Relaxed surfaces of KTi6Sb8 (P6/mmm)

Miller indices refer to the conventional cell with roughly a = 5.7 Å, c = 13.6 Å. A slab's termination, or an adsorbate's site, needn't be the most stable one. Unless it was free, the lattice is the bulk crystal's, which may come from another functional.

A (10-11) slab (3 K, 24 Sb and 18 Ti atoms), relaxed in r2SCAN+rVV10:
45
Lattice="5.675 0 0 2.8375 14.4244 0 0 0 29.504" pbc="T T F"
Sb 2.837 1.158 8.014
Ti 2.837 8.295 8.528
Sb 5.675 8.411 8.466
Sb 2.837 5.634 8.991
Sb 5.675 0.741 9.276
Ti 1.5 3.141 9.436
Ti 4.175 3.141 9.436
K 5.675 12.802 10.51
Sb 5.675 5.108 10.71
Ti 4.238 7.533 10.705
Ti 7.112 7.533 10.705
Sb 2.837 10.017 10.688
Ti 5.675 2.415 11.706
Sb 2.837 2.47 11.771
Sb 5.675 9.503 12.222
Sb 2.837 14.143 12.599
Ti 5.675 6.752 13.042
Sb 2.837 6.717 13.055
Sb 5.675 4.096 13.97
Ti 1.425 1.663 14.092
Ti 4.25 1.663 14.092
Sb 5.675 13.61 14.212
K 2.837 11.075 14.752
Sb 5.675 8.541 15.292
Ti 1.413 6.063 15.412
Ti 4.262 6.063 15.412
Sb 2.837 3.63 15.534
Sb 5.675 1.009 16.449
Ti 2.837 0.974 16.462
Sb 2.837 8.007 16.905
Sb 5.675 12.647 17.282
Sb 5.675 5.257 17.733
Ti 2.837 5.311 17.798
Ti 1.401 0.193 18.799
Ti 4.274 0.193 18.799
Sb 2.837 2.619 18.794
Sb 2.837 12.133 18.816
K 5.675 9.349 18.994
Ti 1.338 4.586 20.068
Ti 4.337 4.586 20.068
Sb 2.837 6.985 20.228
Sb 5.675 2.092 20.513
Sb 5.675 13.739 21.038
Ti 2.837 13.856 20.976
Sb 5.675 6.568 21.49

A (10-12) slab (3 K, 24 Sb and 18 Ti atoms), relaxed in r2SCAN+rVV10 with the first 22 atoms held:
45
Lattice="5.675 0 0 0 16.7489 0 0 0 30.2925" pbc="T T F"
Ti 1.419 5.912 12.518
Ti 4.256 5.912 12.518
Sb 2.837 13.674 13.086
Sb 2.837 8.287 13.227
K 0 10.98 13.157
Ti 1.419 16.049 13.795
Ti 4.256 16.049 13.795
Sb 0 1.644 14.483
Sb 2.837 4.426 14.476
Ti 0 4.47 14.508
Sb 0 7.325 14.554
Sb 2.837 11.751 15.739
Sb 2.837 0.683 15.809
Sb 0 14.65 15.816
Ti 2.837 14.606 15.785
Ti 1.419 3.028 16.497
Ti 4.256 3.028 16.497
K 2.837 8.096 17.136
Sb 0 10.79 17.065
Sb 0 5.402 17.207
Ti 1.419 13.164 17.775
Ti 4.256 13.164 17.775
Sb 2.837 0.995 7.798
Sb 0 0.123 8.846
K 2.837 14.719 9.617
Ti 1.505 2.247 9.895
Ti 4.17 2.247 9.895
Sb 2.837 4.716 10.262
Ti 2.837 7.349 10.677
Sb 0 7.487 10.652
Ti 0 0.761 11.767
Sb 0 3.619 11.783
Sb 0 14.658 11.787
Sb 2.837 0.859 11.888
Sb 0 1.562 18.441
Ti 2.837 1.553 18.481
Sb 2.837 15.457 18.534
Sb 2.837 4.407 18.565
Sb 2.837 11.612 19.646
Ti 0 11.747 19.622
Sb 0 14.405 20.012
Ti 1.339 0.137 20.401
Ti 4.336 0.137 20.401
Sb 2.837 2.405 21.283
Sb 0 1.6 22.342

A (20-23) slab (5 K, 40 Sb and 30 Ti atoms), relaxed in r2SCAN+rVV10 with the first 36 atoms held:
75
Lattice="5.675 0 0 2.8375 30.871 0 0 0 30.0683" pbc="T T F"
Sb 2.837 29.621 12.098
Sb 2.837 9.252 12.213
Sb 5.675 19.437 12.156
Sb 5.675 28.839 13.537
Sb 2.837 18.654 13.595
Sb 5.675 8.47 13.652
Ti 1.419 0.414 13.935
Ti 4.256 0.414 13.935
Sb 2.837 5.586 13.949
Ti 2.837 15.849 13.935
Ti 5.675 5.633 13.975
Sb 5.675 15.896 13.96
Ti 4.256 21.068 13.975
Ti 7.094 21.068 13.975
K 2.837 26.176 13.955
Sb 5.675 2.828 14.314
Sb 2.837 13.012 14.257
Sb 5.675 23.514 14.372
Sb 5.675 12.23 15.696
Sb 2.837 2.045 15.754
Sb 2.837 22.732 15.811
Ti 1.419 4.459 16.134
Ti 4.256 4.459 16.134
K 2.837 9.567 16.114
Ti 1.419 14.676 16.094
Ti 4.256 14.676 16.094
Sb 5.675 19.847 16.108
Ti 2.837 19.895 16.134
Ti 5.675 30.111 16.094
Sb 2.837 30.158 16.119
Sb 5.675 27.274 16.416
Sb 5.675 6.905 16.531
Sb 2.837 17.09 16.473
Sb 5.675 16.307 17.913
Sb 2.837 26.491 17.855
Sb 2.837 6.123 17.97
Sb 2.837 1.329 7.774
Sb 5.675 0.598 8.919
Ti 1.504 2.843 9.689
Ti 4.171 2.843 9.689
Sb 2.837 5.342 9.716
Ti 2.837 8.013 9.781
Sb 5.675 8.137 9.759
K 5.675 29.426 9.954
Sb 5.675 15.328 10.073
Sb 2.837 14.672 11.194
Sb 5.675 4.45 11.382
Ti 5.675 1.595 11.734
Sb 2.837 1.717 11.84
Ti 1.433 6.826 11.791
Ti 4.242 6.826 11.791
Ti 4.321 16.99 11.856
Ti 7.029 16.99 11.856
Sb 2.837 22.293 11.884
K 5.675 11.971 11.967
Ti 5.675 22.176 11.971
Ti 5.675 13.565 18.101
K 5.675 23.762 18.108
Sb 2.837 13.46 18.18
Ti 4.321 18.753 18.212
Ti 7.029 18.753 18.212
Ti 2.837 3.261 18.292
Sb 5.675 3.256 18.252
Ti 4.242 28.924 18.276
Ti 7.108 28.924 18.276
Sb 2.837 0.433 18.706
Sb 2.837 21.072 18.874
Sb 5.675 20.418 19.993
Sb 5.675 27.617 20.309
Ti 2.837 27.756 20.285
Sb 2.837 30.447 20.33
Ti 1.34 2.089 20.377
Ti 4.335 2.089 20.377
Sb 2.837 4.451 20.959
Sb 5.675 3.783 22.119

A (20-23) slab (5 K, 40 Sb and 30 Ti atoms), relaxed in r2SCAN+rVV10 with the first 45 atoms held:
75
Lattice="5.675 0 0 2.8375 30.871 0 0 0 30.3905" pbc="T T F"
Sb 2.837 29.621 12.098
Sb 2.837 9.252 12.213
Sb 5.675 19.437 12.156
Sb 5.675 28.839 13.537
Sb 2.837 18.654 13.595
Sb 5.675 8.47 13.652
Ti 1.419 0.414 13.935
Ti 4.256 0.414 13.935
Sb 2.837 5.586 13.949
Ti 2.837 15.849 13.935
Ti 5.675 5.633 13.975
Sb 5.675 15.896 13.96
Ti 4.256 21.068 13.975
Ti 7.094 21.068 13.975
K 2.837 26.176 13.955
Sb 5.675 2.828 14.314
Sb 2.837 13.012 14.257
Sb 5.675 23.514 14.372
Sb 5.675 12.23 15.696
Sb 2.837 2.045 15.754
Sb 2.837 22.732 15.811
Ti 1.419 4.459 16.134
Ti 4.256 4.459 16.134
K 2.837 9.567 16.114
Ti 1.419 14.676 16.094
Ti 4.256 14.676 16.094
Sb 5.675 19.847 16.108
Ti 2.837 19.895 16.134
Ti 5.675 30.111 16.094
Sb 2.837 30.158 16.119
Sb 5.675 27.274 16.416
Sb 5.675 6.905 16.531
Sb 2.837 17.09 16.473
Sb 5.675 16.307 17.913
Sb 2.837 26.491 17.855
Sb 2.837 6.123 17.97
Sb 5.675 3.238 18.267
Ti 2.837 3.285 18.293
Sb 2.837 13.549 18.278
Ti 5.675 13.502 18.253
Ti 4.256 18.721 18.293
Ti 7.094 18.721 18.293
K 5.675 23.829 18.273
Ti 4.256 28.938 18.253
Ti 7.094 28.938 18.253
Sb 2.837 1.329 7.785
Sb 5.675 0.617 8.953
Ti 1.516 2.866 9.684
Ti 4.159 2.866 9.684
K 5.675 29.418 9.944
Sb 2.837 5.309 9.952
Sb 5.675 15.313 10.079
Sb 2.837 14.706 11.203
Sb 5.675 4.495 11.391
Ti 5.675 1.63 11.732
Sb 2.837 1.696 11.827
Ti 4.339 17.016 11.832
Ti 7.011 17.016 11.832
Ti 1.51 6.83 11.873
Ti 4.165 6.83 11.873
K 5.675 12.042 12.044
Sb 2.837 0.455 18.687
Sb 2.837 21.143 18.733
Sb 5.675 20.373 20.178
Ti 2.837 27.729 20.25
Ti 5.675 17.647 20.333
Sb 5.675 27.685 20.319
Sb 2.837 17.543 20.388
Sb 2.837 30.439 20.351
Ti 1.41 2.111 20.454
Ti 4.265 2.111 20.454
Sb 2.837 4.598 20.832
Sb 5.675 3.881 22.237
Sb 2.837 1.148 22.632
Ti 5.675 1.177 22.557

A (10-11) slab (3 K, 24 Sb and 18 Ti atoms), relaxed in r2SCAN+rVV10 with the first 19 atoms held:
45
Lattice="5.675 0 0 2.8375 14.4244 0 0 0 30.2473" pbc="T T F"
Sb 2.837 14.203 12.401
Sb 5.675 9.622 12.483
Sb 2.837 6.814 13.208
Ti 5.675 6.865 13.226
Sb 5.675 13.645 13.941
Ti 1.419 1.699 13.968
Ti 4.256 1.699 13.968
Sb 5.675 4.142 13.982
K 2.837 11.075 14.752
Sb 2.837 3.584 15.522
Ti 1.419 6.028 15.536
Ti 4.256 6.028 15.536
Sb 5.675 8.506 15.563
Ti 2.837 0.861 16.278
Sb 5.675 0.912 16.296
Sb 5.675 12.529 17.021
Sb 2.837 7.947 17.103
Sb 5.675 5.14 17.828
Ti 2.837 5.19 17.847
Sb 2.837 1.399 7.963
Sb 5.675 0.975 9.196
Sb 2.837 5.842 9.342
Ti 1.511 3.371 9.409
Ti 4.164 3.371 9.409
K 5.675 12.838 10.363
Sb 5.675 5.315 10.807
Ti 4.173 7.691 10.977
Ti 7.177 7.691 10.977
Sb 2.837 10.111 11.058
Ti 5.675 2.576 11.636
Sb 2.837 2.566 11.698
Ti 1.406 0.026 18.609
Ti 4.269 0.026 18.609
Sb 2.837 11.942 18.55
Sb 2.837 2.451 18.671
K 5.675 9.375 19.219
Ti 1.409 4.371 20.169
Ti 4.266 4.371 20.169
Sb 2.837 6.862 20.181
Sb 5.675 1.825 20.447
Ti 2.837 13.54 20.743
Sb 5.675 13.512 20.826
Sb 5.675 6.373 21.702
Ti 5.675 3.749 22.387
Sb 2.837 3.699 22.463

A (20-21) slab (5 K, 40 Sb and 30 Ti atoms), relaxed in r2SCAN+rVV10 with the first 30 atoms held:
75
Lattice="5.675 0 0 2.8375 27.5642 0 0 0 28.8824" pbc="T T F"
Sb 2.837 8.008 12.232
Ti 5.675 8.061 12.242
Ti 4.256 21.843 12.242
Ti 7.094 21.843 12.242
Sb 5.675 0.937 12.616
Sb 5.675 19.432 12.637
K 2.837 12.468 13.04
Sb 5.675 5.504 13.443
Sb 5.675 23.998 13.465
Ti 1.419 3.092 13.839
Ti 4.256 3.092 13.839
Sb 2.837 16.927 13.848
Ti 5.675 16.874 13.839
Sb 2.837 0.645 14.228
Sb 5.675 10.07 14.271
Ti 1.419 7.623 14.66
Ti 4.256 7.623 14.66
Sb 2.837 21.352 14.65
Ti 5.675 21.405 14.66
Sb 5.675 14.281 15.034
Sb 2.837 5.212 15.055
K 2.837 25.812 15.458
Sb 2.837 9.778 15.883
Sb 5.675 18.848 15.861
Ti 2.837 2.654 16.257
Sb 5.675 2.707 16.266
Ti 4.256 16.436 16.257
Ti 7.094 16.436 16.257
Sb 2.837 13.989 16.646
Sb 5.675 23.414 16.689
Sb 2.837 1.755 7.976
Sb 2.837 6.361 8.586
Ti 1.508 3.944 9.066
Ti 4.167 3.944 9.066
Sb 5.675 1.545 9.265
Sb 2.837 10.889 9.569
Ti 1.505 8.46 9.862
Ti 4.17 8.46 9.862
Sb 5.675 22.448 9.895
Ti 2.837 22.337 9.972
Sb 5.675 6.096 10.122
Sb 2.837 15.238 10.287
Sb 5.675 10.65 10.846
Sb 2.837 19.772 10.752
K 5.675 26.714 10.78
Ti 5.675 3.548 11.398
Sb 2.837 3.544 11.457
Ti 4.18 17.374 11.483
Ti 7.17 17.374 11.483
Sb 5.675 14.968 11.555
Sb 2.837 24.301 11.876
Sb 5.675 7.109 17.044
Ti 2.837 7.182 17.097
Ti 4.251 20.963 17.085
Ti 7.099 20.963 17.085
Sb 2.837 0.091 17.435
K 5.675 11.509 17.701
Sb 2.837 18.508 17.747
Sb 2.837 23.15 18.299
Sb 2.837 4.622 18.376
Ti 2.837 15.918 18.54
Sb 5.675 15.927 18.616
Ti 1.402 2.226 18.7
Ti 4.273 2.226 18.7
Sb 2.837 27.344 19.064
Sb 2.837 9.152 19.288
Ti 1.343 6.742 19.43
Ti 4.332 6.742 19.43
Ti 2.837 20.672 19.393
Sb 5.675 20.662 19.484
K 5.675 25.054 19.815
Sb 5.675 4.332 20.173
Sb 5.675 8.906 20.563
Ti 5.675 1.761 20.963
Sb 2.837 1.645 21.051

A (30-32) slab (7 K, 56 Sb and 42 Ti atoms), relaxed in r2SCAN+rVV10 with the first 48 atoms held:
105
Lattice="5.675 0 0 0 41.8544 0 0 0 28.8867" pbc="T T F"
Sb 2.837 19.388 12.055
K 0 26.364 12.055
Sb 2.837 33.34 12.055
Ti 1.419 16.958 12.31
Ti 4.256 16.958 12.31
Sb 0 0.541 12.557
Sb 2.837 7.622 12.583
Ti 0 7.675 12.595
Sb 0 14.492 12.557
Sb 2.837 23.9 13.145
Ti 2.837 30.717 13.107
Sb 0 30.769 13.119
Sb 2.837 37.851 13.145
Ti 1.419 21.434 13.392
Ti 4.256 21.434 13.392
Sb 0 5.052 13.647
K 2.837 12.028 13.647
Sb 0 19.004 13.647
Ti 1.419 2.622 13.903
Ti 4.256 2.622 13.903
Sb 2.837 0.156 14.15
Sb 2.837 28.059 14.15
Sb 0 35.141 14.175
Ti 2.837 35.193 14.188
Sb 0 9.563 14.737
Ti 0 16.381 14.699
Sb 2.837 16.433 14.712
Sb 0 23.515 14.737
Ti 1.419 7.097 14.984
Ti 4.256 7.097 14.984
Sb 2.837 4.667 15.24
Sb 2.837 32.57 15.24
K 0 39.546 15.24
Ti 1.419 30.14 15.495
Ti 4.256 30.14 15.495
Sb 0 13.723 15.742
Sb 0 27.674 15.742
Sb 2.837 20.804 15.768
Ti 0 20.857 15.78
Ti 2.837 2.045 16.291
Sb 0 2.097 16.304
Sb 2.837 9.179 16.33
Sb 2.837 37.082 16.33
Ti 1.419 34.616 16.576
Ti 4.256 34.616 16.576
Sb 0 18.234 16.832
K 2.837 25.21 16.832
Sb 0 32.186 16.832
Sb 2.837 1.618 7.972
Sb 2.837 6.177 8.84
Sb 0 1.335 9.248
Ti 1.508 3.741 9.185
Ti 4.167 3.741 9.185
Sb 0 29.25 9.5
Ti 0 36.375 9.543
Sb 2.837 36.483 9.475
Sb 2.837 10.633 10.058
Ti 1.505 8.196 10.238
Ti 4.17 8.196 10.238
Sb 0 33.766 10.197
Sb 0 5.825 10.37
K 2.837 40.712 10.621
Sb 2.837 28.912 10.751
Ti 1.347 31.327 10.785
Ti 4.328 31.327 10.785
Sb 0 22.078 11.063
Sb 2.837 14.82 11.197
Ti 2.837 21.988 11.168
Sb 0 10.331 11.329
Ti 0 3.213 11.492
Sb 2.837 3.206 11.55
Sb 0 38.238 11.557
Ti 1.408 35.762 11.78
Ti 4.267 35.762 11.78
Ti 1.44 15.811 17.102
Ti 4.235 15.811 17.102
Sb 0 6.446 17.337
Sb 2.837 13.328 17.342
Sb 2.837 41.27 17.314
Ti 2.837 6.516 17.392
Ti 0 29.559 17.72
Sb 2.837 29.6 17.846
Sb 0 36.671 17.983
Ti 1.492 20.259 18.094
Ti 4.183 20.259 18.094
Sb 0 22.674 18.137
K 0 10.758 18.274
Sb 2.837 3.884 18.519
Ti 1.402 1.472 18.703
Ti 4.273 1.472 18.703
Sb 2.837 17.818 18.69
Ti 0 34.09 18.825
Sb 2.837 34.031 18.925
Sb 0 40.862 18.917
Ti 2.837 15.207 19.35
Sb 0 15.103 19.404
Sb 2.837 22.332 19.386
K 2.837 38.53 19.542
Ti 1.342 5.934 19.697
Ti 4.333 5.934 19.697
Sb 2.837 8.346 19.704
Sb 0 3.485 20.298
Ti 0 0.87 20.933
Sb 2.837 0.749 21.013
Sb 0 8.02 20.966

A (30-32) slab (7 K, 56 Sb and 42 Ti atoms), relaxed in r2SCAN+rVV10 with the first 58 atoms held:
105
Lattice="5.675 0 0 0 41.8544 0 0 0 29.9299" pbc="T T F"
Sb 2.837 19.388 12.055
K 0 26.364 12.055
Sb 2.837 33.34 12.055
Ti 1.419 16.958 12.31
Ti 4.256 16.958 12.31
Sb 0 0.541 12.557
Sb 2.837 7.622 12.583
Ti 0 7.675 12.595
Sb 0 14.492 12.557
Sb 2.837 23.9 13.145
Ti 2.837 30.717 13.107
Sb 0 30.769 13.119
Sb 2.837 37.851 13.145
Ti 1.419 21.434 13.392
Ti 4.256 21.434 13.392
Sb 0 5.052 13.647
K 2.837 12.028 13.647
Sb 0 19.004 13.647
Ti 1.419 2.622 13.903
Ti 4.256 2.622 13.903
Sb 2.837 0.156 14.15
Sb 2.837 28.059 14.15
Sb 0 35.141 14.175
Ti 2.837 35.193 14.188
Sb 0 9.563 14.737
Ti 0 16.381 14.699
Sb 2.837 16.433 14.712
Sb 0 23.515 14.737
Ti 1.419 7.097 14.984
Ti 4.256 7.097 14.984
Sb 2.837 4.667 15.24
Sb 2.837 32.57 15.24
K 0 39.546 15.24
Ti 1.419 30.14 15.495
Ti 4.256 30.14 15.495
Sb 0 13.723 15.742
Sb 0 27.674 15.742
Sb 2.837 20.804 15.768
Ti 0 20.857 15.78
Ti 2.837 2.045 16.291
Sb 0 2.097 16.304
Sb 2.837 9.179 16.33
Sb 2.837 37.082 16.33
Ti 1.419 34.616 16.576
Ti 4.256 34.616 16.576
Sb 0 18.234 16.832
K 2.837 25.21 16.832
Sb 0 32.186 16.832
Ti 1.419 15.804 17.088
Ti 4.256 15.804 17.088
Sb 2.837 13.338 17.334
Sb 2.837 41.241 17.334
Sb 0 6.468 17.36
Ti 2.837 6.52 17.373
Sb 0 22.745 17.922
Ti 0 29.563 17.884
Sb 2.837 29.615 17.896
Sb 0 36.697 17.922
Sb 2.837 1.612 7.978
Sb 2.837 6.162 8.794
Sb 0 1.334 9.247
Ti 1.509 3.739 9.184
Ti 4.166 3.739 9.184
K 0 13.097 9.418
Sb 0 29.202 9.528
Sb 2.837 10.565 9.94
Ti 1.507 8.154 10.221
Ti 4.168 8.154 10.221
Sb 0 5.806 10.399
Sb 0 33.733 10.475
K 2.837 40.768 10.706
Sb 2.837 28.905 10.774
Ti 1.335 31.303 10.775
Ti 4.34 31.303 10.775
Sb 2.837 14.885 11.117
Sb 0 10.269 11.351
Ti 0 3.207 11.496
Sb 2.837 3.207 11.552
Sb 0 38.166 11.689
Ti 1.342 35.745 11.866
Ti 4.333 35.745 11.866
Ti 1.434 20.283 18.168
Ti 4.241 20.283 18.168
K 0 10.833 18.269
Sb 2.837 3.893 18.488
Ti 1.408 1.481 18.691
Ti 4.267 1.481 18.691
Sb 2.837 17.798 18.682
Ti 0 34.118 18.821
Sb 2.837 34.048 18.904
Sb 0 40.815 18.871
Ti 2.837 15.158 19.337
Sb 0 15.144 19.414
Sb 2.837 8.439 19.508
Sb 2.837 22.43 19.494
Ti 1.408 5.96 19.77
Ti 4.267 5.96 19.77
Sb 0 3.451 20.335
Sb 0 19.843 20.518
Ti 2.837 19.888 20.454
Ti 0 0.774 20.887
Sb 2.837 0.764 20.969
Sb 0 8.12 21.068
Ti 0 5.586 22.042
Sb 2.837 5.543 22.123

A (20-21) slab (5 K, 40 Sb and 30 Ti atoms), relaxed in r2SCAN+rVV10 with the first 36 atoms held:
75
Lattice="5.675 0 0 2.8375 27.5642 0 0 0 29.6938" pbc="T T F"
Sb 2.837 8.008 12.232
Ti 5.675 8.061 12.242
Ti 4.256 21.843 12.242
Ti 7.094 21.843 12.242
Sb 5.675 0.937 12.616
Sb 5.675 19.432 12.637
K 2.837 12.468 13.04
Sb 5.675 5.504 13.443
Sb 5.675 23.998 13.465
Ti 1.419 3.092 13.839
Ti 4.256 3.092 13.839
Sb 2.837 16.927 13.848
Ti 5.675 16.874 13.839
Sb 2.837 0.645 14.228
Sb 5.675 10.07 14.271
Ti 1.419 7.623 14.66
Ti 4.256 7.623 14.66
Sb 2.837 21.352 14.65
Ti 5.675 21.405 14.66
Sb 5.675 14.281 15.034
Sb 2.837 5.212 15.055
K 2.837 25.812 15.458
Sb 2.837 9.778 15.883
Sb 5.675 18.848 15.861
Ti 2.837 2.654 16.257
Sb 5.675 2.707 16.266
Ti 4.256 16.436 16.257
Ti 7.094 16.436 16.257
Sb 2.837 13.989 16.646
Sb 5.675 23.414 16.689
Sb 5.675 7.132 17.068
Ti 2.837 7.185 17.078
Ti 4.256 20.967 17.078
Ti 7.094 20.967 17.078
Sb 2.837 0.061 17.452
Sb 2.837 18.555 17.473
Sb 2.837 1.748 7.982
Sb 2.837 6.341 8.539
K 5.675 13.235 8.69
Ti 1.51 3.94 9.064
Ti 4.165 3.94 9.064
Sb 5.675 1.543 9.266
Sb 2.837 10.807 9.437
Ti 1.507 8.415 9.849
Ti 4.168 8.415 9.849
Sb 5.675 6.077 10.15
Sb 2.837 15.277 10.251
Sb 5.675 10.588 10.869
K 5.675 26.783 10.86
Sb 2.837 19.781 11.005
Ti 5.675 3.541 11.4
Sb 2.837 3.543 11.458
Ti 4.168 17.382 11.474
Ti 7.182 17.382 11.474
Sb 5.675 14.993 11.622
Sb 2.837 24.233 12.007
K 5.675 11.571 17.719
Sb 2.837 4.626 18.344
Sb 2.837 23.139 18.332
Ti 2.837 15.986 18.518
Sb 5.675 16.034 18.642
Ti 1.408 2.231 18.687
Ti 4.267 2.231 18.687
Sb 2.837 27.291 19.011
Sb 2.837 9.224 19.095
Ti 2.837 20.606 19.346
Sb 5.675 20.538 19.436
Ti 1.407 6.763 19.505
Ti 4.268 6.763 19.505
Sb 5.675 4.292 20.218
Sb 5.675 8.996 20.673
Ti 5.675 1.65 20.921
Sb 2.837 1.644 21.002
Ti 5.675 6.525 21.795
Sb 2.837 6.488 21.878
